Relaxed structures from a DFT study of the aqueous equilibrium [Fe(H2O)6]²⁺ + NO3⁻ ⇌ [Fe(NO3)(H2O)5]⁺ + H2O; ligand, in any protonation state: nitrate

They can include metastable forms and fragments. Learned potentials proposed many of the starting structures.

A dissolved species (1 Fe, 10 H, 1 N and 8 O atoms, charge +1, quintet), relaxed in B3LYP-D4 in a continuum of water:
20
pbc="F F F"
Fe 0.264 -0.157 -0.069
O -1.528 0.707 -0.947
N -2.575 1.16 -0.385
O -3.516 1.534 -1.092
O -2.641 1.22 0.86
O 0.759 -0.846 -2.052
O -0.303 0.332 1.948
O -0.74 -2.02 0.218
O 2.171 -0.865 0.618
O 1.15 1.771 -0.416
H 0.122 -0.643 -2.756
H 1.629 -0.601 -2.406
H -1.178 0.763 1.821
H 0.254 0.967 2.423
H -0.812 -2.348 1.129
H -0.442 -2.776 -0.315
H 2.235 -1.178 1.535
H 2.638 -1.526 0.081
H 0.569 2.542 -0.305
H 1.944 1.964 0.11

A dissolved species (1 Fe, 8 H, 1 N and 7 O atoms, charge +1, quintet), relaxed in B3LYP-D4 in a continuum of water:
17
pbc="F F F"
Fe 0.006 -0.002 -0.002
O 2.203 -0.175 -0.425
N 2.078 -1.299 -1.002
O 0.899 -1.762 -1.071
O 3.037 -1.899 -1.463
O -0.328 1.932 0.826
O 0.444 -0.945 1.842
O -2.057 -0.422 0.328
O -0.264 0.821 -1.933
H -0.444 0.199 -2.657
H 0.427 2.408 1.208
H -2.465 -1.147 -0.172
H 1.322 -0.778 2.223
H -1.058 2.04 1.458
H -0.918 1.534 -2.021
H -0.191 -0.821 2.567
H -2.689 0.314 0.295

A dissolved species (1 Fe, 10 H, 1 N and 8 O atoms, charge +1, quintet), relaxed in B3LYP-D4 in a continuum of water:
20
pbc="F F F"
Fe -0.141 0.171 -0.206
O -0.259 -0.882 1.695
N 0.584 -0.937 2.646
O 0.338 -1.657 3.619
O 1.638 -0.27 2.588
O 0.988 -1.523 -0.883
O -2.047 -0.726 -0.656
O -0.085 0.997 -2.19
O 1.637 1.255 0.331
O -1.214 1.824 0.62
H 0.892 -1.752 -1.822
H 0.85 -2.351 -0.394
H -2.358 -1.438 -0.073
H -2.218 -1.032 -1.561
H 0.778 1.128 -2.615
H -0.662 0.621 -2.874
H 1.89 0.816 1.175
H 2.395 1.161 -0.267
H -0.849 2.712 0.472
H -2.157 1.883 0.396

A dissolved species (1 Fe, 10 H, 1 N and 8 O atoms, charge +1, quintet), relaxed in B3LYP-D4 in a continuum of water:
20
pbc="F F F"
Fe -0.282 0.107 0.134
O 1.824 0.476 0.502
N 2.832 0.132 -0.194
O 3.928 0.648 0.048
O 2.705 -0.719 -1.099
O -0.236 -1.136 1.88
O -2.404 -0.206 -0.052
O -0.22 1.362 -1.616
O -0.666 1.865 1.297
O 0.123 -1.567 -1.156
H -0.939 -1.801 1.962
H 0.595 -1.61 2.052
H -2.93 -0.33 0.755
H -2.706 -0.889 -0.672
H -0.019 0.891 -2.442
H -1.012 1.891 -1.805
H -0.05 2.612 1.215
H -1.555 2.251 1.26
H -0.089 -2.453 -0.822
H 1.102 -1.524 -1.246

A dissolved species (1 Fe, 12 H, 1 N and 9 O atoms, charge +1, quintet), relaxed in B3LYP-D4 in a continuum of water:
23
pbc="F F F"
Fe -0.145 -0.257 0.042
O 0.232 1.043 -1.635
N 0.598 2.262 -1.604
O 0.714 2.848 -0.507
O 0.827 2.843 -2.669
O 1.923 -1.018 -0.178
O -0.523 -1.589 1.684
O -1.434 1.436 0.908
O -0.223 -1.947 -1.612
O 1.285 0.895 1.503
O -2.248 -0.616 -0.563
H 2.434 -0.776 0.611
H 2.03 -1.976 -0.29
H 0.093 -1.537 2.432
H -0.614 -2.535 1.485
H -1.534 1.395 1.873
H -0.933 2.254 0.738
H 0.476 -1.854 -2.279
H -0.111 -2.845 -1.261
H 1.318 1.759 1.051
H 0.861 1.074 2.357
H -2.768 0.197 -0.661
H -2.259 -1.059 -1.426

A dissolved species (1 Fe, 10 H, 1 N and 8 O atoms, charge +1, quintet), relaxed in B3LYP-D4 in a continuum of water:
20
pbc="F F F"
Fe 0.03 0.329 0.146
O 0.429 -1.639 -0.719
N -0.321 -2.664 -0.735
O -1.31 -2.722 0.028
O -0.053 -3.593 -1.503
O 1.171 1.169 -1.465
O -1.727 0.558 -1.07
O -1.158 -0.563 1.67
O -0.28 2.252 1.064
O 1.815 0.111 1.33
H 2.337 -0.698 1.204
H 2.134 1.166 -1.34
H -1.968 -0.18 -1.654
H -0.732 -0.697 2.532
H 0.428 2.908 0.963
H 1.021 0.798 -2.35
H -1.829 1.362 -1.605
H -1.34 -1.459 1.303
H 2.455 0.84 1.345
H -1.104 2.722 0.856

A dissolved species with 12 outer waters (1 Fe, 34 H, 1 N and 20 O atoms, charge +1, quintet), relaxed in B3LYP-D4 in a continuum of water:
56
pbc="F F F"
Fe -0.065 0.962 0.482
O -0.732 0.009 2.353
N -0.151 -0.019 3.483
O -0.627 -0.713 4.386
O 0.887 0.654 3.661
O 1.231 -0.681 0.111
O -1.701 -0.083 -0.5
O 0.512 1.899 -1.409
O 1.622 2.042 1.341
O -1.262 2.624 1.001
H 1.027 -1.296 -0.638
H 1.456 -1.271 0.883
H -2.523 -0.032 0.036
H -1.856 0.285 -1.401
H 1.462 1.708 -1.567
H -0.03 1.54 -2.154
H 1.757 1.623 2.211
H 2.411 1.86 0.791
H -1.029 3.415 0.456
H -2.25 2.523 0.957
O -3.696 -3.053 1.189
H -4.545 -3.359 0.835
H -3.071 -3.092 0.429
O -3.949 2.263 1.003
H -4.347 2.341 0.122
H -3.948 1.299 1.2
O 3.022 -1.111 4.25
H 2.374 -0.378 4.23
H 3.871 -0.697 4.029
O -3.448 -0.351 1.652
H -3.639 -1.311 1.52
H -2.586 -0.32 2.113
O -0.215 4.476 -0.715
H -0.805 4.88 -1.369
H 0.123 3.656 -1.142
O -1.351 0.805 -3.043
H -1.871 1.335 -3.665
H -0.963 0.053 -3.565
O 5.598 0.794 -2.034
H 6.222 0.293 -1.485
H 5.571 0.307 -2.874
O 0.677 -2.45 -1.883
H 1.279 -3.21 -1.897
H -0.19 -2.791 -1.549
O 3.111 1.166 -0.879
H 2.738 0.303 -0.61
H 3.991 0.989 -1.283
O 1.802 -2.362 2.115
H 2.313 -1.966 2.862
H 2.343 -3.1 1.797
O -0.079 -1.251 -4.24
H -0.631 -1.88 -4.731
H 0.231 -1.747 -3.444
O -1.855 -2.812 -0.921
H -2.404 -2.934 -1.712
H -1.813 -1.833 -0.791
